Relaxed surfaces of ScPdGa (Pnma)

Miller indices refer to the conventional cell with roughly a = 6.2 Å, b = 4.3 Å, c = 7.5 Å. A slab's termination, or an adsorbate's site, needn't be the most stable one. Unless it was free, the lattice is the bulk crystal's, which may come from another functional.

A (101) slab (12 Ga, 12 Pd and 12 Sc atoms), relaxed in PBEsol:
36
Lattice="4.3498 0 0 0 9.7285 0 0 0 27.5138" pbc="T T F"
Ga 1.087 7.231 7.49
Sc 1.087 4.337 7.723
Sc 3.262 9.179 7.689
Pd 3.262 2.504 8.089
Pd 3.262 6.192 8.111
Ga 1.087 1.382 8.159
Pd 1.087 8.952 9.455
Ga 3.262 4.357 9.808
Ga 3.262 7.913 10.225
Pd 1.087 3.077 10.262
Sc 3.262 1.114 10.399
Sc 1.087 6.003 10.394
Pd 3.262 6.328 12.17
Sc 1.087 8.468 12.27
Ga 1.087 1.66 12.368
Sc 3.262 3.603 12.488
Pd 3.262 0.575 13.1
Ga 1.087 5.675 13.33
Ga 3.262 8.008 14.184
Pd 1.087 3.379 14.413
Sc 1.087 0.352 15.025
Ga 3.262 2.295 15.146
Sc 3.262 5.215 15.244
Pd 1.087 7.356 15.343
Sc 1.087 2.841 17.115
Sc 3.262 7.681 17.12
Pd 3.262 0.878 17.251
Ga 1.087 5.77 17.288
Ga 1.087 9.327 17.706
Pd 3.262 4.731 18.059
Pd 1.087 1.451 19.424
Ga 3.262 2.573 19.354
Pd 1.087 7.491 19.403
Sc 1.087 4.504 19.825
Sc 3.262 9.347 19.79
Ga 3.262 6.452 20.023

A (210) slab (20 Ga, 20 Pd and 20 Sc atoms), relaxed in PBEsol:
60
Lattice="7.4946 0 0 0 10.6844 0 0 0 26.447" pbc="T T F"
Pd 4.693 3.886 7.681
Pd 6.549 9.229 7.681
Sc 5.289 1.032 7.75
Sc 5.953 6.375 7.75
Ga 7.134 3.231 7.942
Ga 4.108 8.573 7.942
Ga 0.628 0.535 8.239
Ga 3.12 5.878 8.239
Pd 3.029 0.033 8.836
Sc 2.355 2.989 8.759
Pd 0.719 5.375 8.836
Sc 1.392 8.331 8.759
Sc 5.319 4.383 10.121
Sc 5.923 9.725 10.121
Pd 6.772 1.768 10.155
Pd 4.47 7.11 10.155
Ga 4.316 1.539 10.391
Ga 6.926 6.881 10.391
Ga 0.593 3.754 10.989
Ga 3.155 9.097 10.989
Sc 1.62 0.915 11.201
Sc 2.128 6.258 11.201
Pd 3.084 3.47 11.458
Pd 0.663 8.812 11.458
Pd 4.407 0.029 12.507
Pd 6.835 5.371 12.507
Sc 5.867 2.652 12.697
Sc 5.375 7.994 12.697
Ga 4.352 5.211 12.802
Ga 6.89 10.553 12.802
Ga 3.142 1.873 13.645
Ga 0.605 7.215 13.645
Sc 1.627 4.432 13.751
Sc 2.12 9.774 13.751
Pd 0.659 1.712 13.94
Pd 3.088 7.054 13.94
Pd 4.41 3.613 14.989
Pd 6.831 8.955 14.989
Sc 5.367 0.826 15.246
Sc 5.875 6.168 15.246
Ga 6.902 3.329 15.458
Ga 4.34 8.671 15.458
Ga 0.568 0.203 16.056
Ga 3.179 5.545 16.056
Sc 2.176 2.7 16.326
Pd 0.722 5.315 16.292
Sc 1.571 8.042 16.326
Pd 3.025 10.658 16.292
Pd 6.776 1.708 17.611
Pd 4.466 7.05 17.611
Sc 5.139 4.094 17.688
Sc 6.103 9.437 17.688
Ga 4.375 1.206 18.208
Ga 6.867 6.548 18.208
Ga 0.36 3.853 18.505
Ga 3.387 9.195 18.505
Sc 1.541 0.709 18.697
Sc 2.206 6.051 18.697
Pd 2.802 3.197 18.766
Pd 0.946 8.539 18.766

A (100) slab (8 Ga, 8 Pd and 8 Sc atoms), relaxed in PBEsol with the first 10 atoms held:
24
Lattice="4.3498 0 0 0 7.4946 0 0 0 26.1147" pbc="T T F"
Sc 3.262 1.624 10.659
Ga 3.262 4.352 11.849
Pd 1.087 3.088 12.043
Pd 3.262 6.835 12.268
Ga 1.087 0.605 12.462
Sc 1.087 5.372 13.653
Sc 3.262 2.123 13.76
Ga 3.262 6.89 14.951
Pd 1.087 0.66 15.144
Pd 3.262 4.407 15.37
Sc 3.262 2.017 7.699
Sc 1.087 5.433 7.658
Pd 1.087 0.632 8.705
Ga 3.262 6.867 8.815
Pd 3.262 4.36 9.024
Ga 1.087 3.094 9.369
Sc 1.087 5.858 10.594
Ga 1.087 3.132 15.524
Sc 1.087 5.816 16.751
Sc 3.262 1.682 16.859
Pd 1.087 3.097 18.103
Ga 3.262 4.318 18.168
Pd 3.262 6.833 18.157
Ga 1.087 0.627 18.534

A (201) slab (16 Ga, 16 Pd and 16 Sc atoms), relaxed in PBEsol:
48
Lattice="4.3498 0 0 0 16.2219 0 0 0 27.0756" pbc="T T F"
Pd 1.087 0.209 8.127
Ga 3.262 15.128 8.106
Sc 3.262 1.816 8.583
Sc 3.262 10.143 8.693
Ga 3.262 4.716 8.971
Pd 3.262 12.822 9.293
Pd 1.087 3.458 9.358
Ga 1.087 11.637 9.798
Sc 1.087 14.486 9.875
Sc 1.087 6.118 10.031
Pd 1.087 9.14 10.098
Ga 3.262 7.921 10.429
Ga 1.087 1.232 10.53
Pd 3.262 0.003 10.945
Sc 3.262 3.15 11.385
Sc 3.262 10.763 11.63
Ga 3.262 13.82 11.753
Pd 3.262 5.864 11.894
Pd 1.087 12.679 12.302
Sc 1.087 7.843 12.604
Ga 1.087 4.861 12.726
Sc 1.087 15.51 12.789
Pd 1.087 2.348 13.118
Ga 3.262 1.077 13.382
Ga 1.087 10.592 13.693
Pd 3.262 9.321 13.958
Ga 3.262 6.807 14.349
Sc 3.262 12.381 14.286
Sc 3.262 3.826 14.471
Pd 3.262 15.211 14.773
Pd 1.087 5.805 15.181
Ga 1.087 14.07 15.323
Sc 1.087 0.905 15.446
Sc 1.087 8.518 15.69
Pd 1.087 11.665 16.13
Ga 3.262 10.436 16.545
Ga 1.087 3.747 16.647
Pd 3.262 2.529 16.978
Sc 3.262 5.55 17.044
Sc 3.262 13.404 17.2
Ga 3.262 0.032 17.277
Pd 3.262 8.21 17.718
Pd 1.087 15.068 17.783
Ga 1.087 6.952 18.105
Sc 1.087 1.525 18.382
Sc 1.087 9.852 18.493
Pd 3.262 11.46 18.949
Ga 1.087 12.763 18.969
